Relaxed structures from a DFT study of these cases:
- the reaction Zn* + pyridine(g) → Zn(py)* (py = pyridine) at a top Zn atom (originally bonded to 5 F) on ZnF2(110)
- the reaction Zn(py)* + 2 F* → Zn vacancy + ZnF2(py)(g) (py = pyridine) at a top Zn atom (originally bonded to 5 F) on ZnF2(110)
- the reaction Zn* + 2 F* → Zn vacancy + ZnF2(g) at a top Zn atom (originally bonded to 5 F) on ZnF2(110)
- the reaction Zn* + 2 F* + pyridine(g) → Zn vacancy + ZnF2(py)(g) (py = pyridine) at a top Zn atom (originally bonded to 5 F) on ZnF2(110)
- the vacancy left by removing a top Zn atom (originally bonded to 5 F) and 2 F on ZnF2(110)
- the etch reaction ZnF2(s) + pyridine(g) → ZnF2(py)(g) (py = pyridine) of bulk ZnF2 (P42/mnm)
- a top Zn atom (originally bonded to 5 F) carrying 1 py (py = pyridine) on ZnF2(110)

They can include metastable forms and reference structures, such as a clean host or a free molecule. Learned potentials proposed many of the starting structures, and made any amorphous part.

A slab (C5F96H5NZn48), relaxed in r2SCAN+rVV10 with the first 40 atoms held:
155
Lattice="13.2354 0 0 6.6177 12.4841 0 0 0 30" pbc="T T F"
F 0.038 0 6
F 6.654 0 6
F 6.655 3.121 6
F 13.273 3.121 6
F 6.655 6.242 6
F 13.272 6.242 6
F 6.656 9.364 6
F 13.272 9.363 6
F 4.474 1.561 6.997
F 11.092 1.561 6.997
F 4.474 4.682 6.997
F 11.091 4.682 6.997
F 4.474 7.803 6.997
F 11.091 7.803 6.997
F 11.091 10.924 6.997
F 17.709 10.924 6.997
Zn 6.56 1.561 7.133
Zn 13.178 1.561 7.133
Zn 6.56 4.682 7.133
Zn 13.178 4.682 7.133
Zn 6.56 7.803 7.133
Zn 13.178 7.803 7.133
Zn 6.56 10.924 7.133
Zn 13.178 10.924 7.133
F 2.024 1.561 7.246
F 8.642 1.561 7.245
F 8.642 4.682 7.246
F 15.259 4.682 7.246
F 8.642 7.803 7.246
F 15.259 7.803 7.245
F 8.642 10.924 7.246
F 15.259 10.924 7.246
Zn 3.267 0 7.312
Zn 9.885 0 7.311
Zn 3.267 3.121 7.311
Zn 9.884 3.121 7.311
Zn 9.884 6.242 7.312
Zn 16.502 6.242 7.311
Zn 9.884 9.363 7.312
Zn 16.502 9.363 7.311
F 6.462 -0.001 8.558
F 13.081 0.002 8.56
F 6.467 3.124 8.561
F 13.083 3.123 8.557
F 6.466 6.243 8.56
F 13.081 6.241 8.559
F 6.466 9.36 8.558
F 13.083 9.362 8.56
F 3.404 0.007 9.259
F 3.395 3.119 9.265
F 10.018 3.156 9.265
F 3.398 6.243 9.264
F 10.003 6.242 9.292
F 10.012 9.328 9.266
F 16.635 9.366 9.265
F 16.641 12.478 9.258
F 1.323 1.56 10.446
F 7.934 1.555 10.433
F 14.557 4.68 10.447
F 14.559 7.806 10.442
F 7.932 10.929 10.436
F 14.559 10.924 10.446
Zn 9.927 1.563 10.514
F 7.936 4.687 10.485
F 7.932 7.798 10.491
Zn 9.926 10.921 10.514
Zn 6.616 -0.001 10.561
Zn 13.234 0.001 10.567
Zn 3.309 1.563 10.562
Zn 6.619 3.119 10.56
Zn 13.232 3.119 10.552
Zn 3.306 4.681 10.553
Zn 9.926 4.713 10.633
Zn 6.606 6.24 10.555
Zn 13.231 6.245 10.553
Zn 9.923 7.772 10.632
Zn 16.541 7.805 10.554
Zn 6.616 9.367 10.553
Zn 13.231 9.365 10.559
Zn 16.543 10.922 10.561
F 5.292 1.556 10.668
F 11.917 1.559 10.668
F 5.289 4.674 10.657
F 11.92 4.681 10.691
F 5.29 7.81 10.662
F 11.916 7.803 10.685
F 11.915 10.927 10.666
F 18.527 10.93 10.668
F 9.843 0.004 11.844
F 9.831 3.08 11.818
F 9.832 9.404 11.819
F 9.83 12.482 11.842
F 3.227 3.127 11.861
F 16.467 6.243 11.855
F 16.462 9.36 11.861
F 9.87 6.242 11.972
F 13.426 6.249 12.548
F 0.144 0 12.577
F 6.765 0 12.567
F 6.713 3.095 12.562
F 13.414 3.095 12.557
F 6.669 6.236 12.557
F 6.704 9.397 12.559
F 13.405 9.381 12.56
Zn 3.343 0.016 13.79
Zn 3.363 3.131 13.809
Zn 9.968 3.091 13.759
F 11.237 4.608 13.786
Zn 3.342 6.244 13.803
F 11.239 7.882 13.816
Zn 9.984 9.395 13.759
Zn 16.576 9.357 13.81
Zn 16.591 12.47 13.791
F 11.219 1.539 13.899
F 4.589 1.565 13.899
F 4.593 4.698 13.944
Zn 13.29 4.678 13.916
F 4.589 7.803 13.937
Zn 6.671 7.81 13.929
F 8.724 7.888 13.948
F 17.832 10.911 13.928
F 11.219 10.955 13.887
Zn 6.676 1.562 13.994
Zn 13.293 1.564 14.003
F 8.72 4.587 13.976
Zn 6.685 4.678 13.983
Zn 9.984 6.242 14.037
Zn 13.274 7.813 13.974
Zn 6.679 10.923 14.006
Zn 13.294 10.93 13.991
F 8.76 1.534 14.118
F 2.139 1.579 14.136
F 15.37 4.68 14.114
F 15.367 7.796 14.124
F 8.762 10.946 14.122
F 15.379 10.92 14.118
F 6.595 0.004 15.138
F 13.219 0.003 15.149
F 6.577 3.123 15.139
F 13.179 3.147 15.131
F 13.171 6.227 15.097
F 6.692 6.262 15.119
F 6.64 9.343 15.14
F 13.231 9.368 15.135
H 11.47 4.732 16.13
N 10.008 6.198 16.072
H 8.536 7.645 16.22
C 10.816 5.35 16.73
C 9.19 6.993 16.782
C 10.833 5.27 18.11
C 9.161 6.973 18.165
H 11.503 4.569 18.59
H 8.484 7.634 18.688
C 9.995 6.097 18.843
H 9.992 6.06 19.925

A slab (C5F96H5NZn48), relaxed in r2SCAN+rVV10 with the first 40 atoms held:
155
Lattice="13.2354 0 0 6.6177 12.4841 0 0 0 30" pbc="T T F"
F 0.038 0 6
F 6.654 0 6
F 6.655 3.121 6
F 13.273 3.121 6
F 6.655 6.242 6
F 13.272 6.242 6
F 6.656 9.364 6
F 13.272 9.363 6
F 4.474 1.561 6.997
F 11.092 1.561 6.997
F 4.474 4.682 6.997
F 11.091 4.682 6.997
F 4.474 7.803 6.997
F 11.091 7.803 6.997
F 11.091 10.924 6.997
F 17.709 10.924 6.997
Zn 6.56 1.561 7.133
Zn 13.178 1.561 7.133
Zn 6.56 4.682 7.133
Zn 13.178 4.682 7.133
Zn 6.56 7.803 7.133
Zn 13.178 7.803 7.133
Zn 6.56 10.924 7.133
Zn 13.178 10.924 7.133
F 2.024 1.561 7.246
F 8.642 1.561 7.245
F 8.642 4.682 7.246
F 15.259 4.682 7.246
F 8.642 7.803 7.246
F 15.259 7.803 7.245
F 8.642 10.924 7.246
F 15.259 10.924 7.246
Zn 3.267 0 7.312
Zn 9.885 0 7.311
Zn 3.267 3.121 7.311
Zn 9.884 3.121 7.311
Zn 9.884 6.242 7.312
Zn 16.502 6.242 7.311
Zn 9.884 9.363 7.312
Zn 16.502 9.363 7.311
F 6.463 -0.001 8.56
F 13.079 0.002 8.558
F 6.465 3.124 8.558
F 13.082 3.122 8.56
F 6.465 6.241 8.56
F 13.08 6.243 8.559
F 6.467 9.361 8.56
F 13.082 9.362 8.557
F 3.407 0.007 9.258
F 3.402 3.119 9.265
F 10.013 3.156 9.266
F 3.4 6.242 9.264
F 10.005 6.243 9.292
F 10.02 9.328 9.265
F 16.632 9.366 9.265
F 16.642 12.479 9.259
F 1.324 1.561 10.443
F 7.933 1.556 10.434
F 14.559 4.678 10.439
F 14.558 7.805 10.445
F 7.935 10.93 10.43
F 14.559 10.925 10.443
Zn 9.927 1.564 10.515
F 7.933 4.687 10.488
F 7.937 7.797 10.483
Zn 9.928 10.921 10.514
Zn 6.618 0 10.566
Zn 13.235 0.001 10.561
Zn 3.308 1.563 10.561
Zn 6.617 3.118 10.553
Zn 13.232 3.12 10.559
Zn 3.307 4.681 10.553
Zn 9.924 4.713 10.633
Zn 6.607 6.245 10.555
Zn 13.232 6.24 10.552
Zn 9.926 7.772 10.634
Zn 16.543 7.804 10.553
Zn 6.62 9.366 10.559
Zn 13.233 9.366 10.551
Zn 16.545 10.922 10.561
F 5.293 1.555 10.67
F 11.916 1.558 10.668
F 5.29 4.675 10.664
F 11.918 4.681 10.687
F 5.29 7.811 10.658
F 11.921 7.804 10.692
F 11.918 10.926 10.669
F 18.528 10.929 10.669
F 9.828 0.004 11.842
F 9.829 3.082 11.82
F 9.829 9.404 11.818
F 9.841 12.481 11.843
F 3.226 3.125 11.86
F 16.465 6.242 11.854
F 16.461 9.359 11.86
F 9.87 6.242 11.973
F 13.43 6.235 12.547
F 0.151 0.001 12.566
F 6.766 0 12.577
F 6.71 3.089 12.558
F 13.407 3.103 12.56
F 6.675 6.248 12.556
F 6.717 9.39 12.561
F 13.418 9.391 12.556
Zn 3.354 0.015 13.79
Zn 3.343 3.129 13.809
Zn 9.984 3.092 13.76
F 11.24 4.606 13.813
Zn 3.342 6.241 13.802
F 11.239 7.879 13.78
Zn 9.967 9.395 13.759
Zn 16.6 9.355 13.808
Zn 16.576 12.47 13.79
F 11.219 1.532 13.884
F 4.597 1.573 13.921
F 4.59 4.683 13.932
Zn 6.673 4.676 13.929
F 4.594 7.788 13.937
Zn 13.292 7.809 13.913
F 11.219 10.947 13.894
F 17.825 10.923 13.895
Zn 6.679 1.563 14.005
Zn 13.294 1.557 13.991
F 8.727 4.599 13.96
Zn 13.276 4.673 13.973
Zn 9.992 6.245 14.039
Zn 6.686 7.808 13.981
F 8.721 7.898 13.978
Zn 6.676 10.924 13.993
Zn 13.293 10.921 14.002
F 8.762 1.54 14.125
F 2.144 1.567 14.121
F 15.368 4.689 14.126
F 15.372 7.806 14.115
F 15.375 10.906 14.137
F 8.759 10.952 14.119
F 13.212 -0.001 15.138
F 6.633 3.142 15.138
F 13.227 3.119 15.135
F 6.686 6.225 15.118
F 13.17 6.26 15.094
F 13.178 9.338 15.13
F 6.572 9.364 15.137
F 13.217 12.482 15.148
N 10.014 6.3 16.075
H 11.494 7.749 16.127
H 8.527 4.87 16.228
C 10.821 7.152 16.728
C 9.178 5.528 16.787
C 10.818 7.26 18.107
C 9.125 5.577 18.169
H 11.487 7.963 18.584
H 8.433 4.934 18.695
C 9.957 6.458 18.842
H 9.935 6.521 19.923
